Relaxed structures from a DFT study of In on Mo's site in free-standing monolayer 2H-MoSe2

They can include metastable forms and reference structures, such as a clean host or a free molecule. Learned potentials proposed many of the starting structures, and made any amorphous part.

A slab (InMo35Se72, charge +2, net moment 1 μB), relaxed in r2SCAN+rVV10:
108
Lattice="19.822 0 0 -9.911 17.1663 0 0 0 19" pbc="T T F"
Se 6.625 1.913 7.841
Se 9.91 1.912 7.839
Se 13.205 1.913 7.841
Se 0.005 2.095 7.807
Se -1.671 4.841 7.824
Se 1.677 4.838 7.827
Se 4.97 4.779 7.84
Se 8.264 4.771 7.841
Se 11.558 4.768 7.845
Se 14.853 4.764 7.84
Se -3.317 7.637 7.844
Se 3.309 7.645 7.837
Se 6.611 7.626 7.837
Se 9.909 7.625 7.844
Se 13.205 7.624 7.835
Se -0.004 7.651 7.842
Se -4.955 10.475 7.844
Se -1.656 10.488 7.838
Se 1.64 10.487 7.839
Se 4.939 10.469 7.841
Se 8.259 10.479 7.84
Se 11.553 10.481 7.841
Se -6.553 13.297 7.824
Se -3.287 13.338 7.844
Se -0.009 13.343 7.84
Se 3.266 13.33 7.842
Se 6.527 13.277 7.819
Se -8.094 16.122 7.808
Se 8.043 16.088 7.814
Se -4.882 16.199 7.829
Se -1.635 16.209 7.839
Se 1.625 16.209 7.842
Se 4.85 16.18 7.819
Se 3.323 1.917 7.854
Se 16.534 1.888 7.863
Se 9.902 13.375 7.864
Mo 6.642 -0.001 9.504
Mo 9.906 0.008 9.504
Mo 13.181 -0.001 9.505
Mo 4.979 2.875 9.503
Mo 8.269 2.865 9.503
Mo 11.558 2.857 9.504
Mo 14.856 2.86 9.504
Mo -1.672 2.991 9.504
Mo 1.707 2.975 9.501
Mo -0.003 5.748 9.502
Mo 6.616 5.727 9.502
Mo 9.909 5.721 9.503
Mo 13.212 5.725 9.503
Mo 16.501 5.729 9.503
Mo 3.321 5.752 9.502
Mo -1.66 8.591 9.503
Mo 1.652 8.59 9.502
Mo 4.959 8.575 9.502
Mo 8.253 8.581 9.503
Mo 11.565 8.578 9.503
Mo 14.848 8.572 9.503
Mo -3.3 11.432 9.504
Mo -0.008 11.439 9.504
Mo 3.287 11.429 9.503
Mo 6.59 11.415 9.503
Mo 9.905 11.435 9.504
Mo 13.213 11.425 9.504
Mo -8.156 14.222 9.504
Mo 8.127 14.191 9.504
Mo -4.934 14.289 9.504
Mo -1.645 14.302 9.504
Mo 1.63 14.298 9.504
Mo 4.914 14.281 9.504
Mo 6.443 17.109 9.502
Mo -6.481 17.156 9.503
In 9.895 17.156 9.491
Se 16.534 1.888 11.143
Se 9.902 13.374 11.144
Se 3.322 1.918 11.151
Se 6.624 1.914 11.165
Se 9.909 1.913 11.169
Se 13.205 1.913 11.167
Se 0.005 2.089 11.192
Se -1.671 4.841 11.182
Se 1.677 4.837 11.177
Se 4.97 4.78 11.165
Se 8.264 4.771 11.165
Se 11.558 4.769 11.162
Se 14.853 4.764 11.167
Se -3.317 7.637 11.162
Se 3.309 7.645 11.168
Se 6.611 7.625 11.168
Se 9.908 7.625 11.162
Se 13.205 7.624 11.171
Se -0.003 7.65 11.163
Se -4.955 10.474 11.163
Se -1.655 10.488 11.169
Se 1.64 10.486 11.168
Se 4.939 10.468 11.165
Se 8.259 10.479 11.166
Se 11.552 10.481 11.167
Se -6.554 13.298 11.184
Se -3.287 13.337 11.164
Se -0.009 13.343 11.169
Se 3.266 13.33 11.165
Se 6.527 13.277 11.188
Se -8.099 16.125 11.193
Se 8.049 16.09 11.187
Se -4.883 16.199 11.179
Se -1.636 16.209 11.17
Se 1.625 16.209 11.167
Se 4.853 16.18 11.188

A slab (InMo35Se72, charge +2, net moment 3 μB), relaxed in r2SCAN+rVV10:
108
Lattice="19.822 0 0 -9.911 17.1663 0 0 0 19" pbc="T T F"
Se 6.614 1.908 7.827
Se 9.914 1.911 7.829
Se 13.22 1.906 7.827
Se 0.01 2.117 7.806
Se 1.673 4.85 7.81
Se 4.965 4.778 7.833
Se 8.266 4.764 7.828
Se 11.561 4.764 7.835
Se 14.864 4.76 7.833
Se -1.666 4.85 7.808
Se -3.316 7.641 7.829
Se 3.31 7.648 7.823
Se 6.607 7.625 7.83
Se 9.913 7.625 7.828
Se 13.212 7.621 7.827
Se -0.002 7.659 7.832
Se -4.95 10.48 7.826
Se -1.655 10.492 7.825
Se 1.639 10.493 7.827
Se 4.937 10.473 7.821
Se 8.255 10.472 7.832
Se 11.559 10.476 7.831
Se -6.573 13.307 7.827
Se -3.295 13.341 7.828
Se -0.008 13.349 7.825
Se 3.275 13.331 7.828
Se 6.545 13.284 7.822
Se -8.133 16.136 7.795
Se 8.08 16.096 7.808
Se -4.901 16.201 7.819
Se -1.641 16.207 7.828
Se 1.633 16.208 7.834
Se 4.872 16.179 7.809
Se 3.308 1.912 7.853
Se 16.554 1.882 7.867
Se 9.906 13.342 7.852
Mo 6.635 0 9.492
Mo 9.904 0.006 9.491
In 19.805 0.011 9.505
Mo 4.975 2.871 9.493
Mo 8.26 2.858 9.491
Mo 11.572 2.85 9.492
Mo 14.86 2.856 9.495
Mo -1.658 3.013 9.498
Mo 1.708 3.002 9.497
Mo -3.308 5.737 9.493
Mo 6.621 5.723 9.491
Mo 9.908 5.723 9.491
Mo 13.217 5.72 9.492
Mo -0.003 5.758 9.493
Mo 3.311 5.759 9.492
Mo -1.662 8.595 9.49
Mo 1.658 8.595 9.49
Mo 4.951 8.586 9.491
Mo 8.259 8.569 9.491
Mo 11.566 8.571 9.492
Mo 14.856 8.581 9.491
Mo -3.299 11.437 9.49
Mo -0.009 11.448 9.49
Mo 3.291 11.429 9.491
Mo 6.577 11.4 9.494
Mo 9.906 11.423 9.495
Mo 13.226 11.412 9.493
Mo -8.197 14.227 9.498
Mo 8.169 14.189 9.499
Mo -4.933 14.295 9.494
Mo -1.651 14.297 9.491
Mo 1.637 14.293 9.491
Mo 4.911 14.286 9.495
Mo -6.504 17.14 9.497
Mo 6.47 17.086 9.5
Mo 3.285 17.164 9.494
Se 3.311 1.914 11.138
Se 16.55 1.885 11.129
Se 11.56 4.765 11.148
Se 9.907 13.338 11.144
Se 6.616 1.909 11.157
Se 9.913 1.911 11.153
Se 13.217 1.906 11.161
Se 0.01 2.123 11.193
Se 4.967 4.78 11.15
Se 8.266 4.765 11.153
Se 14.863 4.763 11.153
Se -1.666 4.856 11.182
Se 1.674 4.854 11.178
Se -3.316 7.643 11.153
Se 3.309 7.649 11.159
Se 6.607 7.625 11.152
Se 9.912 7.624 11.154
Se 13.213 7.621 11.156
Se -0.002 7.661 11.15
Se -4.948 10.479 11.156
Se -1.654 10.492 11.155
Se 1.638 10.492 11.153
Se 4.935 10.472 11.162
Se 8.254 10.469 11.155
Se 11.56 10.474 11.155
Se -6.569 13.305 11.163
Se -3.293 13.339 11.155
Se -0.009 13.348 11.156
Se 3.272 13.329 11.156
Se 6.541 13.281 11.17
Se -8.128 16.134 11.205
Se 8.076 16.094 11.195
Se -4.897 16.2 11.17
Se -1.64 16.206 11.155
Se 1.63 16.207 11.15
Se 4.867 16.178 11.184

A slab (InMo35Se72, net moment 3 μB), relaxed in r2SCAN+rVV10:
108
Lattice="19.822 0 0 -9.911 17.1663 0 0 0 19" pbc="T T F"
Se 6.612 1.908 7.843
Se 9.908 1.908 7.842
Se 13.204 1.908 7.843
Se -0.003 2.092 7.808
Se -1.673 4.845 7.823
Se 1.667 4.844 7.823
Se 4.959 4.772 7.843
Se 8.258 4.767 7.844
Se 11.558 4.767 7.844
Se 14.857 4.772 7.843
Se -3.312 7.646 7.839
Se 3.306 7.646 7.839
Se 6.607 7.626 7.842
Se 9.908 7.625 7.844
Se 13.209 7.626 7.842
Se -0.003 7.655 7.843
Se -4.945 10.474 7.839
Se -1.65 10.491 7.839
Se 1.644 10.491 7.839
Se 4.939 10.474 7.839
Se 8.255 10.48 7.843
Se 11.561 10.48 7.843
Se -6.552 13.294 7.823
Se -3.282 13.335 7.842
Se -0.003 13.344 7.838
Se 3.276 13.335 7.842
Se 6.546 13.295 7.823
Se -8.1 16.117 7.807
Se 8.094 16.117 7.807
Se -4.881 16.187 7.823
Se -1.636 16.206 7.839
Se 1.63 16.206 7.839
Se 4.876 16.187 7.822
Se 3.294 1.902 7.867
Se 16.522 1.901 7.867
Se 9.908 13.357 7.866
Mo 9.908 0 9.501
Mo 4.965 2.866 9.501
Mo 8.261 2.86 9.502
Mo 11.555 2.86 9.501
Mo 14.851 2.866 9.501
Mo -1.685 2.995 9.501
Mo 1.68 2.994 9.501
Mo 6.607 5.723 9.501
Mo 9.908 5.72 9.501
Mo 13.209 5.723 9.501
Mo -3.318 5.752 9.501
Mo -0.003 5.758 9.501
Mo 3.312 5.752 9.501
Mo -1.658 8.595 9.502
Mo 1.652 8.595 9.501
Mo 4.954 8.58 9.501
Mo 8.255 8.577 9.501
Mo 11.561 8.577 9.501
Mo 14.862 8.58 9.501
Mo -6.588 11.416 9.501
Mo -3.296 11.432 9.501
Mo -0.003 11.442 9.501
Mo 3.29 11.432 9.501
Mo 6.582 11.416 9.501
Mo 9.908 11.428 9.501
Mo -8.161 14.209 9.5
Mo 8.155 14.209 9.5
Mo -4.926 14.284 9.501
Mo -1.641 14.299 9.501
Mo 1.635 14.298 9.501
Mo 4.92 14.284 9.501
Mo -6.478 17.123 9.501
Mo 6.472 17.123 9.5
Mo -3.273 17.158 9.501
Mo 3.267 17.158 9.501
In 9.908 17.164 9.499
Se 3.294 1.901 11.135
Se 16.522 1.901 11.135
Se 9.908 13.357 11.135
Se 6.612 1.908 11.159
Se 9.908 1.908 11.161
Se 13.204 1.908 11.159
Se -0.004 2.091 11.193
Se -1.673 4.844 11.179
Se 1.667 4.844 11.179
Se 4.959 4.772 11.16
Se 8.258 4.767 11.159
Se 11.558 4.767 11.159
Se 14.857 4.771 11.159
Se -3.312 7.646 11.164
Se 3.306 7.646 11.164
Se 6.607 7.626 11.161
Se 9.908 7.625 11.159
Se 13.209 7.626 11.161
Se -0.003 7.655 11.16
Se -4.945 10.474 11.164
Se -1.65 10.491 11.164
Se 1.644 10.491 11.164
Se 4.939 10.474 11.164
Se 8.255 10.48 11.159
Se 11.561 10.48 11.159
Se -6.552 13.295 11.179
Se -3.283 13.336 11.16
Se -0.003 13.344 11.164
Se 3.277 13.336 11.16
Se 6.547 13.295 11.178
Se -8.101 16.117 11.193
Se 8.095 16.118 11.192
Se -4.882 16.187 11.179
Se -1.636 16.206 11.164
Se 1.63 16.206 11.164
Se 4.876 16.187 11.179

A slab (InMo35Se72, net moment 1 μB), relaxed in r2SCAN+rVV10:
108
Lattice="19.822 0 0 -9.911 17.1663 0 0 0 19" pbc="T T F"
Se 6.617 1.909 7.843
Se 9.912 1.909 7.841
Se 13.207 1.909 7.843
Se 0.001 2.091 7.809
Se -1.668 4.843 7.824
Se 1.672 4.845 7.823
Se 4.963 4.772 7.842
Se 8.263 4.768 7.844
Se 11.562 4.769 7.844
Se 14.861 4.773 7.843
Se -3.307 7.646 7.838
Se 3.311 7.647 7.838
Se 6.611 7.627 7.842
Se 9.912 7.626 7.844
Se 13.213 7.627 7.842
Se 0.002 7.656 7.842
Se -4.94 10.474 7.838
Se -1.645 10.491 7.838
Se 1.649 10.492 7.838
Se 4.944 10.475 7.839
Se 8.259 10.481 7.843
Se 11.566 10.481 7.843
Se -6.546 13.295 7.824
Se -3.277 13.335 7.842
Se 0.002 13.344 7.838
Se 3.282 13.336 7.842
Se 6.551 13.295 7.823
Se -8.089 16.114 7.806
Se 8.1 16.119 7.809
Se -4.876 16.187 7.823
Se -1.63 16.206 7.838
Se 1.635 16.207 7.839
Se 4.882 16.189 7.825
Se 3.299 1.901 7.866
Se 16.523 1.904 7.864
Se 9.913 13.358 7.866
Mo 9.913 0 9.501
Mo 4.969 2.867 9.5
Mo 8.265 2.86 9.501
Mo 11.559 2.861 9.501
Mo 14.855 2.867 9.501
Mo -1.687 2.991 9.501
Mo 1.684 2.995 9.501
Mo 6.612 5.724 9.501
Mo 9.912 5.721 9.501
Mo 13.213 5.724 9.501
Mo -3.314 5.753 9.501
Mo 0.002 5.758 9.501
Mo 3.317 5.753 9.501
Mo -4.955 8.58 9.501
Mo -1.653 8.595 9.501
Mo 1.656 8.596 9.501
Mo 4.958 8.581 9.501
Mo 8.259 8.578 9.501
Mo 11.566 8.578 9.501
Mo -6.583 11.416 9.501
Mo -3.291 11.433 9.501
Mo 0.002 11.443 9.501
Mo 3.295 11.433 9.501
Mo 6.587 11.416 9.501
Mo 9.912 11.429 9.501
Mo -8.156 14.208 9.501
Mo 8.159 14.21 9.501
Mo -4.919 14.284 9.501
Mo -1.636 14.299 9.501
Mo 1.64 14.299 9.501
Mo 4.925 14.285 9.501
Mo -6.471 17.124 9.501
Mo 6.477 17.131 9.501
In -9.902 17.16 9.499
Mo -3.267 17.159 9.501
Mo 3.271 17.16 9.501
Se 3.299 1.901 11.135
Se 16.523 1.904 11.138
Se 9.913 13.358 11.136
Se 6.617 1.909 11.159
Se 9.912 1.909 11.161
Se 13.207 1.909 11.16
Se 0.002 2.09 11.191
Se -1.668 4.843 11.178
Se 1.672 4.845 11.179
Se 4.963 4.772 11.159
Se 8.263 4.768 11.158
Se 11.562 4.769 11.158
Se 14.861 4.773 11.16
Se -3.307 7.646 11.163
Se 3.311 7.647 11.163
Se 6.611 7.627 11.16
Se 9.912 7.626 11.158
Se 13.213 7.627 11.16
Se 0.002 7.655 11.16
Se -4.94 10.474 11.163
Se -1.645 10.491 11.164
Se 1.649 10.492 11.164
Se 4.944 10.475 11.164
Se 8.259 10.481 11.159
Se 11.566 10.481 11.159
Se -6.546 13.295 11.178
Se -3.277 13.336 11.16
Se 0.002 13.344 11.164
Se 3.281 13.336 11.161
Se 6.551 13.296 11.179
Se -8.09 16.115 11.194
Se 8.102 16.12 11.192
Se -4.876 16.188 11.178
Se -1.63 16.206 11.163
Se 1.635 16.207 11.164
Se 4.883 16.189 11.178

A slab (InMo35Se72, charge +1, net moment 2 μB), relaxed in r2SCAN+rVV10:
108
Lattice="19.822 0 0 -9.911 17.1663 0 0 0 19" pbc="T T F"
Se 6.621 1.915 7.84
Se 9.915 1.912 7.837
Se 13.218 1.912 7.838
Se 0.012 2.121 7.809
Se 4.97 4.78 7.84
Se 8.267 4.77 7.84
Se 11.566 4.768 7.843
Se 14.865 4.764 7.838
Se -1.665 4.859 7.817
Se 1.681 4.856 7.821
Se -3.311 7.646 7.84
Se 6.613 7.627 7.839
Se 9.914 7.623 7.84
Se 13.213 7.624 7.837
Se 0.002 7.663 7.84
Se 3.312 7.653 7.835
Se -4.947 10.479 7.837
Se -1.651 10.497 7.836
Se 1.645 10.495 7.837
Se 4.94 10.472 7.835
Se 8.256 10.473 7.839
Se 11.564 10.476 7.84
Se -6.566 13.307 7.826
Se -3.289 13.344 7.841
Se -0.005 13.349 7.836
Se 3.276 13.335 7.839
Se 6.547 13.283 7.82
Se -8.125 16.136 7.802
Se 8.08 16.097 7.808
Se -4.895 16.2 7.826
Se -1.637 16.213 7.837
Se 1.634 16.212 7.84
Se 4.87 16.18 7.816
Se 3.313 1.916 7.858
Se 16.556 1.887 7.868
Se 9.909 13.34 7.856
Mo 6.635 0 9.5
Mo 9.91 0.009 9.499
Mo 13.195 0 9.499
In 19.809 0.009 9.5
Mo 4.976 2.876 9.5
Mo 8.271 2.864 9.5
Mo 11.567 2.856 9.499
Mo 14.869 2.86 9.499
Mo -1.655 3.016 9.5
Mo 1.708 3.003 9.5
Mo -3.313 5.74 9.499
Mo 6.617 5.726 9.5
Mo 9.915 5.721 9.5
Mo 13.221 5.722 9.499
Mo 0.002 5.763 9.5
Mo 3.323 5.762 9.5
Mo -1.654 8.6 9.5
Mo 1.657 8.598 9.5
Mo 4.959 8.582 9.5
Mo 8.261 8.575 9.5
Mo 11.567 8.572 9.5
Mo 14.859 8.581 9.499
Mo -6.593 11.422 9.499
Mo -3.298 11.438 9.499
Mo -0.004 11.447 9.5
Mo 3.294 11.434 9.5
Mo 6.584 11.409 9.5
Mo 9.909 11.421 9.499
Mo -8.187 14.219 9.5
Mo 8.165 14.187 9.499
Mo -4.936 14.295 9.5
Mo -1.643 14.305 9.499
Mo 1.637 14.3 9.499
Mo 4.921 14.284 9.499
Mo -6.495 17.148 9.5
Mo 6.473 17.093 9.498
Se 3.313 1.916 11.143
Se 16.556 1.886 11.13
Se 9.909 13.34 11.142
Se 6.622 1.914 11.159
Se 9.916 1.912 11.162
Se 13.219 1.912 11.16
Se 0.011 2.121 11.191
Se 4.97 4.78 11.16
Se 8.267 4.77 11.159
Se 11.566 4.768 11.156
Se 14.865 4.764 11.16
Se -1.665 4.859 11.182
Se 1.681 4.856 11.179
Se -3.311 7.646 11.159
Se 6.613 7.627 11.16
Se 9.914 7.623 11.159
Se 13.213 7.624 11.162
Se 0.001 7.663 11.16
Se 3.312 7.653 11.165
Se -4.947 10.479 11.162
Se -1.652 10.497 11.163
Se 1.645 10.495 11.162
Se 4.94 10.473 11.165
Se 8.257 10.474 11.16
Se 11.564 10.476 11.159
Se -6.566 13.307 11.173
Se -3.289 13.344 11.157
Se -0.005 13.349 11.163
Se 3.276 13.335 11.16
Se 6.547 13.284 11.178
Se -8.124 16.136 11.198
Se 8.081 16.098 11.189
Se -4.894 16.2 11.174
Se -1.637 16.213 11.162
Se 1.635 16.212 11.159
Se 4.872 16.181 11.181

A slab (InMo35Se72, charge +1), relaxed in r2SCAN+rVV10:
108
Lattice="19.822 0 0 -9.911 17.1663 0 0 0 19" pbc="T T F"
Se 3.316 1.906 7.849
Se 6.615 1.915 7.844
Se 9.908 1.912 7.839
Se 13.201 1.916 7.842
Se 16.502 1.905 7.847
Se -0.002 2.058 7.819
Se -1.677 4.821 7.837
Se 1.673 4.821 7.838
Se 4.966 4.777 7.84
Se 8.261 4.771 7.843
Se 11.555 4.771 7.843
Se 14.851 4.777 7.838
Se -3.311 7.638 7.84
Se -0.002 7.643 7.84
Se 3.306 7.637 7.84
Se 6.61 7.627 7.841
Se 9.908 7.629 7.845
Se 13.207 7.628 7.84
Se -4.946 10.47 7.843
Se -1.649 10.484 7.839
Se 1.643 10.484 7.839
Se 4.94 10.468 7.843
Se 8.262 10.487 7.842
Se 11.554 10.488 7.842
Se -6.53 13.279 7.814
Se -3.276 13.335 7.842
Se -0.003 13.344 7.839
Se 3.269 13.334 7.84
Se 6.523 13.278 7.813
Se -8.067 16.084 7.801
Se 8.063 16.085 7.801
Se -4.887 16.195 7.835
Se -1.637 16.211 7.839
Se 1.63 16.211 7.838
Se 4.879 16.194 7.832
Se 9.908 13.4 7.883
Mo 3.428 0.003 9.503
Mo 9.908 0.006 9.501
Mo 13.179 -0.002 9.501
Mo 16.389 0.001 9.5
Mo -1.687 2.94 9.502
Mo 1.682 2.939 9.503
Mo 4.965 2.876 9.503
Mo 8.264 2.863 9.503
Mo 11.553 2.862 9.501
Mo 14.852 2.876 9.501
Mo -0.003 5.747 9.502
Mo 3.32 5.742 9.503
Mo 6.611 5.726 9.503
Mo 9.908 5.723 9.502
Mo 13.206 5.726 9.502
Mo 16.496 5.742 9.502
Mo -1.655 8.586 9.502
Mo 1.65 8.586 9.502
Mo 4.956 8.573 9.503
Mo 8.254 8.584 9.503
Mo 11.563 8.584 9.502
Mo 14.86 8.573 9.502
Mo -3.293 11.431 9.502
Mo -0.003 11.439 9.501
Mo 3.287 11.431 9.502
Mo 6.59 11.419 9.502
Mo 9.908 11.441 9.503
Mo 13.226 11.42 9.503
Mo -8.104 14.216 9.504
Mo 8.097 14.216 9.503
Mo -4.924 14.276 9.503
Mo -1.64 14.302 9.502
Mo 1.635 14.301 9.501
Mo 4.917 14.276 9.501
In 9.911 17.116 9.491
Mo -3.275 17.164 9.503
Se 9.908 13.399 11.124
Se 3.315 1.906 11.157
Se 6.615 1.915 11.162
Se 9.909 1.912 11.165
Se 13.202 1.915 11.16
Se 16.502 1.904 11.154
Se -0.003 2.052 11.178
Se -1.678 4.82 11.167
Se 1.672 4.82 11.168
Se 4.966 4.777 11.167
Se 8.262 4.77 11.162
Se 11.556 4.77 11.161
Se 14.851 4.776 11.165
Se -3.311 7.638 11.164
Se -0.003 7.643 11.164
Se 3.305 7.638 11.165
Se 6.61 7.628 11.165
Se 9.909 7.628 11.16
Se 13.207 7.627 11.164
Se -4.945 10.469 11.162
Se -1.649 10.485 11.165
Se 1.643 10.485 11.165
Se 4.939 10.469 11.162
Se 8.262 10.487 11.163
Se 11.554 10.487 11.163
Se -6.529 13.279 11.192
Se -3.275 13.335 11.163
Se -0.003 13.344 11.164
Se 3.269 13.335 11.162
Se 6.522 13.279 11.191
Se -8.072 16.086 11.199
Se 8.067 16.087 11.196
Se -4.887 16.194 11.171
Se -1.636 16.21 11.165
Se 1.631 16.211 11.164
Se 4.881 16.195 11.169

A slab (InMo35Se72, charge +1, net moment 4 μB), relaxed in r2SCAN+rVV10:
108
Lattice="19.822 0 0 -9.911 17.1663 0 0 0 19" pbc="T T F"
Se 6.611 1.905 7.842
Se 9.907 1.909 7.843
Se 13.207 1.907 7.839
Se -0.002 2.092 7.806
Se -1.669 4.843 7.825
Se 1.666 4.842 7.817
Se 4.955 4.772 7.841
Se 8.261 4.769 7.843
Se 11.56 4.764 7.842
Se 14.857 4.772 7.844
Se -3.311 7.644 7.836
Se 3.307 7.646 7.839
Se 6.607 7.625 7.843
Se 9.906 7.628 7.842
Se 13.212 7.628 7.842
Se -0.005 7.656 7.841
Se -4.946 10.475 7.836
Se -1.649 10.492 7.839
Se 1.644 10.489 7.838
Se 4.936 10.476 7.837
Se 8.256 10.484 7.839
Se 11.562 10.48 7.844
Se -6.551 13.299 7.824
Se -3.283 13.333 7.842
Se -0.005 13.344 7.838
Se 3.276 13.335 7.838
Se 6.547 13.294 7.826
Se -8.099 16.117 7.806
Se 8.094 16.117 7.799
Se -4.884 16.187 7.817
Se -1.635 16.206 7.839
Se 1.63 16.202 7.837
Se 4.876 16.189 7.827
Se 3.295 1.902 7.869
Se 16.523 1.9 7.865
Se 9.907 13.359 7.866
Mo 4.969 2.869 9.502
Mo 8.257 2.861 9.502
Mo 11.561 2.857 9.502
Mo 14.852 2.864 9.501
Mo -1.686 2.989 9.501
Mo 1.68 2.998 9.502
Mo 6.606 5.719 9.502
Mo 9.913 5.722 9.501
Mo 13.205 5.724 9.502
Mo -3.316 5.754 9.502
Mo 0.004 5.759 9.501
Mo 3.307 5.75 9.502
Mo -4.955 8.583 9.502
Mo -1.661 8.595 9.502
Mo 1.65 8.592 9.502
Mo 4.955 8.583 9.502
Mo 8.255 8.583 9.502
Mo 11.56 8.573 9.502
Mo -6.585 11.418 9.502
Mo -3.298 11.429 9.502
Mo -0.001 11.443 9.502
Mo 3.287 11.436 9.502
Mo 6.582 11.408 9.502
Mo 9.907 11.429 9.501
Mo -8.164 14.21 9.501
Mo 8.156 14.218 9.501
Mo -4.921 14.289 9.501
Mo -1.644 14.299 9.502
Mo 1.637 14.294 9.502
Mo 4.915 14.281 9.502
Mo -6.474 17.121 9.502
Mo 6.481 17.121 9.501
Mo -3.278 17.154 9.502
Mo 0.001 17.164 9.502
Mo 3.26 17.161 9.502
In 9.906 17.161 9.497
Se 3.295 1.902 11.136
Se 16.523 1.899 11.137
Se 9.907 13.359 11.137
Se 6.611 1.905 11.162
Se 9.907 1.909 11.161
Se 13.208 1.907 11.164
Se -0.002 2.089 11.194
Se -1.669 4.842 11.178
Se 1.666 4.842 11.186
Se 4.955 4.772 11.162
Se 8.261 4.769 11.16
Se 11.559 4.764 11.162
Se 14.857 4.772 11.159
Se -3.311 7.644 11.168
Se 3.307 7.646 11.165
Se 6.607 7.625 11.16
Se 9.906 7.627 11.161
Se 13.212 7.627 11.162
Se -0.006 7.655 11.162
Se -4.946 10.475 11.168
Se -1.649 10.492 11.165
Se 1.644 10.489 11.166
Se 4.936 10.476 11.166
Se 8.256 10.484 11.164
Se 11.562 10.48 11.159
Se -6.552 13.299 11.179
Se -3.283 13.333 11.162
Se -0.005 13.344 11.166
Se 3.276 13.335 11.166
Se 6.548 13.294 11.177
Se -8.101 16.119 11.194
Se 8.096 16.118 11.201
Se -4.884 16.187 11.186
Se -1.635 16.206 11.165
Se 1.63 16.202 11.167
Se 4.876 16.189 11.176

A slab (InMo35Se72, charge +1, net moment 2 μB), relaxed in HSE06:
108
Lattice="19.6876 0 0 -9.8438 17.05 0 0 0 19" pbc="T T F"
Se 6.578 1.901 7.849
Se 9.849 1.898 7.845
Se 13.128 1.898 7.847
Se 0.011 2.121 7.817
Se 4.937 4.75 7.848
Se 8.212 4.738 7.849
Se 14.765 4.732 7.847
Se -1.654 4.833 7.821
Se 1.67 4.828 7.827
Se -3.289 7.596 7.849
Se 0.002 7.613 7.847
Se 3.29 7.603 7.842
Se 6.568 7.575 7.847
Se 9.847 7.57 7.848
Se 13.125 7.572 7.845
Se -4.913 10.408 7.846
Se -1.641 10.426 7.844
Se 1.633 10.425 7.845
Se 4.905 10.4 7.842
Se 8.199 10.4 7.847
Se 11.487 10.403 7.849
Se -6.518 13.214 7.832
Se 3.252 13.243 7.847
Se 6.497 13.19 7.827
Se -0.006 13.258 7.844
Se -8.06 16.02 7.809
Se 8.012 15.979 7.816
Se -4.859 16.089 7.832
Se -1.626 16.102 7.846
Se 1.621 16.101 7.849
Se 4.831 16.067 7.821
Se 3.294 1.903 7.867
Se 16.445 1.873 7.881
Se 11.488 4.735 7.851
Se 9.843 13.247 7.867
Se -3.267 13.253 7.851
Mo 9.842 0.008 9.501
In 19.673 0.009 9.498
Mo 8.217 2.844 9.501
Mo 11.489 2.836 9.501
Mo 14.763 2.843 9.501
Mo 4.945 2.858 9.501
Mo -1.641 3.011 9.501
Mo 1.699 2.991 9.5
Mo -3.287 5.703 9.501
Mo 0.001 5.728 9.501
Mo 3.301 5.726 9.501
Mo 6.573 5.687 9.501
Mo 9.849 5.681 9.501
Mo 13.133 5.683 9.501
Mo -1.643 8.543 9.501
Mo 1.646 8.541 9.501
Mo 4.924 8.524 9.501
Mo 8.205 8.515 9.501
Mo 11.489 8.513 9.501
Mo 14.759 8.523 9.501
Mo -6.547 11.344 9.501
Mo 6.536 11.329 9.501
Mo 9.841 11.34 9.501
Mo -3.276 11.36 9.501
Mo -0.005 11.37 9.501
Mo 3.27 11.355 9.501
Mo -8.125 14.116 9.501
Mo 8.103 14.084 9.5
Mo -4.903 14.198 9.501
Mo -1.632 14.208 9.501
Mo 1.624 14.202 9.501
Mo 4.884 14.186 9.501
Mo -6.443 17.029 9.501
Mo -3.253 17.048 9.501
Mo 3.261 17.047 9.501
Mo 6.417 16.966 9.499
Se 3.294 1.903 11.134
Se 16.445 1.872 11.12
Se 9.843 13.247 11.134
Se 6.578 1.901 11.153
Se 9.849 1.899 11.157
Se 13.128 1.898 11.155
Se 0.011 2.121 11.184
Se 4.937 4.75 11.154
Se 8.212 4.738 11.153
Se 11.488 4.735 11.151
Se 14.765 4.732 11.155
Se -1.654 4.833 11.18
Se 1.67 4.828 11.174
Se -3.289 7.596 11.153
Se 0.002 7.613 11.154
Se 3.29 7.602 11.159
Se 6.568 7.575 11.154
Se 9.847 7.57 11.153
Se 13.125 7.572 11.157
Se -4.913 10.408 11.156
Se -1.641 10.426 11.158
Se 1.633 10.425 11.157
Se 4.905 10.4 11.159
Se 8.199 10.401 11.154
Se 11.487 10.403 11.153
Se -6.519 13.214 11.171
Se 3.252 13.243 11.154
Se 6.498 13.19 11.174
Se -3.267 13.253 11.152
Se -0.006 13.258 11.158
Se -8.061 16.021 11.191
Se 8.014 15.98 11.183
Se -4.859 16.089 11.171
Se -1.626 16.102 11.157
Se 1.621 16.101 11.153
Se 4.832 16.067 11.18
